Relaxed structures: AgAuS2

The amount of Se in AgAuS2 was varied, by putting it in place of one S atom (3-fold site) in cells of 64, 32 and 16 atoms. In each cell the atoms and the lattice relaxed.

Se substituting for S (3-fold site) in AgAuS2 (P21/c), 3.12% Se, relaxed in HSE06:
64
Lattice="4.1255 8.9434 6.1066 -4.1412 8.9375 -6.0875 -12.5949 0.0105 0.0133" pbc="T T T"
S -14.1 9.277 -4.487
S -7.867 9.294 -4.47
S -11.515 7.125 -4.255
S -5.25 7.168 -4.254
Au -3.319 10.108 -3.235
Au -9.654 10.152 -3.199
Ag -10.17 5.49 -3.021
Ag -3.879 5.547 -3.03
Ag -12.864 12.37 -3.041
Ag -6.606 12.441 -3.049
Au -13.355 7.732 -2.88
Au -7.1 7.751 -2.871
S -11.497 10.747 -1.816
Se -5.269 10.661 -1.791
S -8.891 8.607 -1.599
S -2.558 8.569 -1.631
S -8.924 4.114 -1.405
S -2.641 4.133 -1.442
S -8.953 13.076 -1.42
S -2.657 13.065 -1.387
S -12.61 6.257 -1.204
S -6.337 6.276 -1.201
S -12.637 15.222 -1.186
S -6.332 15.2 -1.207
Au -4.435 3.284 -0.171
Au -10.727 3.271 -0.144
Au -10.739 12.219 -0.144
Au -4.444 12.239 -0.093
Ag -1.338 1.036 0.001
Ag -7.636 1.051 -0.003
Ag -11.255 7.895 0.017
Ag -4.984 7.913 0.03
Ag -1.334 9.975 -0.022
Ag -11.253 16.839 0.031
Ag -4.976 16.838 0.025
Ag -7.704 9.996 0.082
Au -8.176 5.677 0.182
Au -1.872 5.678 0.155
Au -8.172 14.609 0.181
Au -1.881 14.627 0.191
S -6.272 2.687 1.216
S 0.028 2.667 1.223
S 0.012 11.61 1.22
S -6.293 11.637 1.272
S -3.696 4.867 1.402
S -9.971 4.825 1.451
S -9.964 13.76 1.454
S -3.662 13.801 1.489
S -10.029 9.295 1.632
S -3.723 9.298 1.631
S -1.106 7.141 1.832
S -7.424 7.165 1.844
Au -5.516 10.143 2.913
Au 0.778 10.143 2.893
Ag -6.074 5.539 3.089
Ag 0.24 5.504 3.075
Ag -8.731 12.374 3.086
Ag -2.405 12.391 3.067
Au -2.949 7.744 3.214
Au -9.261 7.756 3.232
S -7.358 10.731 4.3
S -1.06 10.735 4.279
S -4.737 8.587 4.491
S 1.543 8.597 4.491

Se substituting for S (3-fold site) in AgAuS2 (P21/c), 3.12% Se, relaxed in PBEsol:
64
Lattice="3.9586 8.8274 5.9463 -3.9675 8.8265 -5.9392 -12.0992 0.006 0.0284" pbc="T T T"
S -13.509 9.253 -4.394
S -7.529 9.265 -4.391
S -4.857 7.147 -4.255
S -10.882 7.099 -4.25
Au -9.358 10.006 -3.061
Au -3.266 9.973 -3.101
Ag -9.736 5.379 -2.976
Ag -3.678 5.427 -3.014
Ag -6.319 12.356 -2.957
Au -12.739 7.648 -2.853
Au -6.726 7.67 -2.853
Ag -12.405 12.241 -2.901
S -11.217 10.533 -1.654
S -2.475 8.38 -1.562
Se -5.238 10.469 -1.64
S -8.556 8.416 -1.521
S -8.551 3.97 -1.394
S -2.52 3.99 -1.435
S -8.572 12.804 -1.413
S -2.525 12.813 -1.39
S -11.943 6.098 -1.276
S -5.911 6.122 -1.28
S -5.905 14.931 -1.29
S -11.952 14.956 -1.255
Au -10.392 3.243 -0.072
Au -4.349 3.261 -0.1
Au -10.4 12.07 -0.075
Ag -7.366 1.007 0.029
Ag -1.324 0.984 0.04
Ag -10.773 7.815 -0.022
Ag -4.709 7.807 -0.009
Ag -1.332 9.819 0.027
Au -4.343 12.102 -0.032
Ag -4.735 16.65 -0.02
Ag -10.761 16.656 0.003
Au -7.767 5.588 0.127
Au -1.716 5.593 0.091
Ag -7.476 9.886 0.11
Au -7.763 14.401 0.118
Au -1.711 14.425 0.122
S -6.204 2.721 1.303
S -0.151 2.7 1.3
S -0.163 11.53 1.297
S -3.579 4.905 1.4
S -6.211 11.561 1.353
S -9.597 4.848 1.458
S -9.59 13.667 1.454
S -3.528 13.719 1.482
S -9.624 9.244 1.57
S -3.552 9.261 1.557
S -6.952 7.131 1.701
S -0.885 7.118 1.675
Ag 0.274 5.394 2.944
Au -5.386 9.992 2.895
Au 0.656 9.994 2.877
Ag -5.806 5.394 2.961
Ag -2.334 12.288 3.043
Au -8.81 7.659 3.106
Au -2.744 7.657 3.079
Ag -8.423 12.257 3.062
S -7.247 10.523 4.303
S -1.198 10.53 4.283
S -4.574 8.383 4.408
S 1.455 8.389 4.406

Se substituting for S (3-fold site) in AgAuS2 (P21/c), 3.12% Se, relaxed in r2SCAN:
64
Lattice="4.0495 8.8509 6.0906 -4.0591 8.8484 -6.0805 -12.3495 0.0063 0.0103" pbc="T T T"
S -13.805 9.25 -4.491
S -7.699 9.259 -4.477
S -11.185 7.095 -4.32
S -5.036 7.139 -4.316
Au -9.524 10.037 -3.165
Au -3.31 10.006 -3.198
Ag -3.77 5.451 -3.06
Ag -9.95 5.404 -3.037
Ag -12.653 12.266 -3.012
Ag -6.462 12.375 -3.048
Au -13.039 7.662 -2.915
Au -6.903 7.678 -2.905
S -11.381 10.587 -1.751
Se -5.276 10.524 -1.731
S -2.524 8.427 -1.624
S -8.733 8.457 -1.593
S -8.734 4.006 -1.416
S -2.576 4.025 -1.447
S -8.759 12.868 -1.432
S -2.585 12.872 -1.4
S -12.26 6.143 -1.278
S -6.106 6.162 -1.273
S -12.275 15.018 -1.259
S -6.1 14.994 -1.283
Au -10.574 3.243 -0.114
Au -4.406 3.259 -0.132
Au -10.584 12.097 -0.114
Au -4.406 12.126 -0.063
Ag -7.51 1.014 0.002
Ag -1.346 1.001 0.016
Ag -11.005 7.833 -0.01
Ag -4.82 7.817 0.013
Ag -1.346 9.853 0.003
Ag -10.997 16.691 0.007
Ag -4.843 16.683 -0.003
Au -7.959 5.609 0.141
Au -1.78 5.614 0.115
Ag -7.596 9.895 0.081
Au -7.955 14.447 0.134
Au -1.78 14.47 0.148
S -6.258 2.703 1.282
S -0.08 2.684 1.283
S -0.094 11.538 1.286
S -6.268 11.565 1.332
S -3.643 4.888 1.403
S -9.791 4.835 1.452
S -9.782 13.679 1.452
S -3.598 13.727 1.487
S -9.819 9.253 1.617
S -3.627 9.261 1.614
S -7.166 7.128 1.771
S -0.973 7.114 1.756
Au -5.46 10.026 2.933
Au 0.706 10.029 2.921
Ag -5.927 5.428 3.045
Ag 0.278 5.423 3.038
Ag -8.586 12.271 3.092
Ag -2.377 12.303 3.085
Au -9.02 7.675 3.186
Au -2.829 7.67 3.169
S -7.318 10.572 4.349
S -1.145 10.58 4.337
S -4.658 8.431 4.482
S 1.498 8.44 4.486

Se substituting for S (3-fold site) in AgAuS2 (P21/c), 6.25% Se, relaxed in HSE06:
32
Lattice="4.1378 0.0061 6.0979 -0.0154 8.9559 0.0189 -8.4879 0.0268 6.1224" pbc="T T T"
S 0.032 2.663 1.213
S -1.13 7.178 1.847
Au 0.826 1.176 2.85
Ag -2.458 3.514 3.055
Ag 0.231 5.553 3.086
Au -2.98 7.77 3.23
Se -1.121 1.727 4.298
S -4.761 8.629 4.51
S 1.57 8.597 4.479
S -4.822 4.147 4.692
S 1.472 4.156 4.689
S -2.221 6.291 4.9
Au -6.614 3.291 5.961
Au -0.313 3.324 5.985
Ag 2.818 1.034 6.076
Ag -7.132 7.903 6.126
Ag -0.876 7.942 6.129
Ag -3.578 1.078 6.179
Au -4.058 5.693 6.288
Au 2.251 5.711 6.273
S -2.158 2.719 7.355
S 0.443 4.916 7.549
S -5.849 4.836 7.562
S -5.859 0.341 7.701
S 0.398 0.368 7.718
S -3.288 7.163 7.957
Au -1.386 1.228 9.002
Ag -4.609 3.454 9.183
Ag -1.939 5.538 9.193
Au -5.126 7.765 9.337
S -3.229 1.82 10.389
S -4.382 6.294 11.015

Se substituting for S (3-fold site) in AgAuS2 (P21/c), 6.25% Se, relaxed in PBEsol:
32
Lattice="3.981 -0.0019 5.9502 -0.0073 8.8216 0.0019 -8.1826 0.0077 5.9852" pbc="T T T"
S -0.142 2.687 1.287
S -0.914 7.147 1.685
Au 0.706 1.144 2.837
Ag 0.3 5.439 2.903
Ag -2.268 3.637 3.07
Au -2.783 7.662 3.093
Se -1.262 1.64 4.297
S -4.59 8.432 4.432
S 1.496 8.387 4.391
S -4.639 3.97 4.545
S 1.424 4.019 4.527
S -1.995 6.096 4.662
Au -6.461 3.223 5.879
Au -0.368 3.28 5.9
Ag -6.799 7.766 5.903
Ag -0.741 7.752 5.923
Ag 2.634 0.985 6.003
Ag -3.561 1.136 6.054
Au -3.847 5.575 6.076
Au 2.247 5.611 6.056
S -2.23 2.753 7.291
S -5.65 4.805 7.424
S 0.42 4.924 7.4
S -5.651 0.374 7.49
S 0.386 0.411 7.492
S -3.003 7.087 7.666
Au -1.428 1.174 8.832
Ag -1.895 5.298 8.877
Ag -4.511 3.41 9.062
Au -4.861 7.632 9.057
S -3.29 1.686 10.243
S -4.065 6.095 10.642

Se substituting for S (3-fold site) in AgAuS2 (P21/c), 6.25% Se, relaxed in r2SCAN:
32
Lattice="4.0663 0.002 6.088 -0.0097 8.8532 0.0092 -8.3389 0.0148 6.111" pbc="T T T"
S -0.072 2.676 1.272
S -0.999 7.14 1.774
Au 0.754 1.158 2.88
Ag 0.28 5.453 3.019
Ag -2.377 3.574 3.084
Au -2.868 7.681 3.186
Se -1.209 1.675 4.348
S 1.53 8.441 4.473
S -4.683 8.471 4.504
S -4.728 4.023 4.67
S 1.459 4.049 4.666
S -2.086 6.156 4.818
Au -6.553 3.243 5.98
Au -0.351 3.29 6.01
Ag 2.717 0.997 6.105
Ag -6.964 7.821 6.074
Ag -0.784 7.811 6.092
Ag -3.562 1.077 6.172
Au -3.939 5.609 6.237
Au 2.269 5.637 6.222
S -2.21 2.732 7.408
S 0.43 4.923 7.54
S -5.757 4.819 7.556
S -5.751 0.378 7.681
S 0.404 0.404 7.693
S -3.127 7.108 7.876
Au -1.414 1.192 9.014
Ag -1.897 5.396 9.131
Ag -4.574 3.423 9.21
Au -4.981 7.668 9.282
S -3.275 1.733 10.43
S -4.201 6.16 10.926

Se substituting for S (3-fold site) in AgAuS2 (P21/c), 12.5% Se, relaxed in HSE06:
16
Lattice="-6.3158 0.021 0.0121 2.1757 -0.0334 -6.123 0.0315 -8.9804 -0.0387" pbc="T T T"
Ag 0.816 -7.97 -6.116
Au 0.313 -3.297 -5.974
S -4.094 -6.304 -4.906
S -1.498 -4.096 -4.698
S -1.482 -8.671 -4.571
S 1.084 -1.83 -4.302
Au -3.284 -7.806 -3.29
Ag -0.267 -5.482 -3.077
Ag -3.885 -3.427 -3.033
Au -0.759 -1.226 -2.92
Se -5.229 -7.253 -1.834
S -2.546 -0.363 -1.651
S -2.638 -4.818 -1.436
S -0.015 -2.699 -1.239
Au -4.426 -5.653 -0.145
Ag -4.959 -1.046 -0.004

Se substituting for S (3-fold site) in AgAuS2 (P21/c), 12.5% Se, relaxed in PBEsol:
16
Lattice="-6.0854 0.0119 0.0089 2.0935 -0.0121 -5.9778 0.018 -8.821 -0.0122" pbc="T T T"
Ag 0.663 -7.748 -5.948
Au 0.372 -3.236 -5.881
S -4.132 -6.107 -4.658
S -1.43 -8.439 -4.473
S -1.469 -3.913 -4.538
S 1.224 -1.724 -4.294
Au -3.276 -7.682 -3.144
Ag -3.723 -3.446 -3.02
Ag -0.228 -5.258 -2.927
Au -0.642 -1.18 -2.896
Se -5.244 -7.189 -1.666
S -2.479 -0.431 -1.581
S -2.537 -4.835 -1.418
S 0.143 -2.738 -1.316
Au -4.359 -5.543 -0.061
Ag -4.673 -1.1 -0.028

Se substituting for S (3-fold site) in AgAuS2 (P21/c), 12.5% Se, relaxed in r2SCAN:
16
Lattice="-6.1992 0.0141 0.005 2.1286 -0.0197 -6.112 0.0215 -8.8754 -0.0224" pbc="T T T"
Ag 0.728 -7.845 -6.096
Au 0.349 -3.256 -5.996
S -4.137 -6.177 -4.819
S -1.496 -3.971 -4.675
S -1.457 -8.511 -4.557
S 1.168 -1.762 -4.354
Au -3.299 -7.72 -3.241
Ag -3.798 -3.442 -3.064
Ag -0.262 -5.34 -3.04
Au -0.692 -1.199 -2.944
Se -5.261 -7.203 -1.76
S -2.522 -0.415 -1.642
S -2.587 -4.832 -1.435
S 0.082 -2.72 -1.303
Au -4.408 -5.582 -0.099
Ag -4.8 -1.074 -0.011
